Relaxed structures: Fm-3m HfN(100) on Fm-3m BaS(100)

2 cells of HfN(100) on 1 of BaS(100), with [010] along [011]; the film is strained by +0.1% and +0.1% in the plane and +0.2% along its normal. The learned potential PET-MAD placed the film on the substrate, for up to three pairs of terminations. DFT then relaxed up to 6 Å on each side of the interface, with the rest of the substrate held and the rest of the film rigid, and the same atoms of each slab alone.

The interface (6 Ba, 12 Hf, 12 N and 6 S atoms), relaxed in r2SCAN+rVV10:
36
Lattice="4.517 0 0 0 4.517 0 0 0 44.8" pbc="T T F"
S 0.002 0.002 7.288
Ba 2.262 2.259 7.282
Ba 0.004 0.004 10.422
S 2.26 2.264 10.414
S 0 0 13.631
Ba 2.259 2.259 13.631
Ba 0 0 16.825
S 2.259 2.259 16.825
S 4.515 0.002 20.031
Ba 2.257 2.259 19.96
Ba 0 4.508 23.046
S 2.256 2.259 23.306
Hf 2.248 2.283 26.065
N 2.247 0.025 26.167
N 4.506 2.285 26.167
Hf 4.505 0.027 26.343
N 2.247 2.284 28.286
N 4.506 0.026 28.378
Hf 2.247 0.025 28.492
Hf 4.506 2.285 28.492
Hf 4.506 0.026 30.634
Hf 2.248 2.284 30.644
N 2.248 0.026 30.754
N 4.506 2.284 30.754
Hf 2.248 0.025 32.928
N 4.507 0.025 32.928
N 2.248 2.284 32.928
Hf 4.507 2.284 32.928
N 2.25 0.025 35.199
Hf 4.508 0.025 35.179
Hf 2.249 2.284 35.179
N 4.509 2.283 35.199
Hf 2.251 0.026 37.337
Hf 4.51 2.284 37.337
N 4.51 0.025 37.537
N 2.251 2.284 37.537

The strained slab of Fm-3m HfN(100) alone (12 Hf and 12 N atoms), relaxed in r2SCAN+rVV10:
24
Lattice="4.517 0 0 0 4.517 0 0 0 25.6" pbc="T T F"
N 2.244 0.028 7.124
N 4.503 2.287 7.124
Hf 4.503 0.028 7.298
Hf 2.244 2.287 7.298
N 4.503 0.029 9.387
N 2.244 2.287 9.387
Hf 2.244 0.029 9.49
Hf 4.503 2.287 9.49
Hf 4.503 0.029 11.629
Hf 2.245 2.288 11.629
N 2.245 0.029 11.743
N 4.503 2.288 11.743
Hf 2.245 0.029 13.924
N 4.503 0.029 13.924
N 2.245 2.288 13.924
Hf 4.503 2.288 13.924
N 2.247 0.029 16.195
Hf 4.505 0.029 16.175
Hf 2.246 2.288 16.175
N 4.505 2.287 16.195
Hf 2.248 0.03 18.333
Hf 4.507 2.288 18.333
N 4.506 0.029 18.533
N 2.248 2.288 18.533
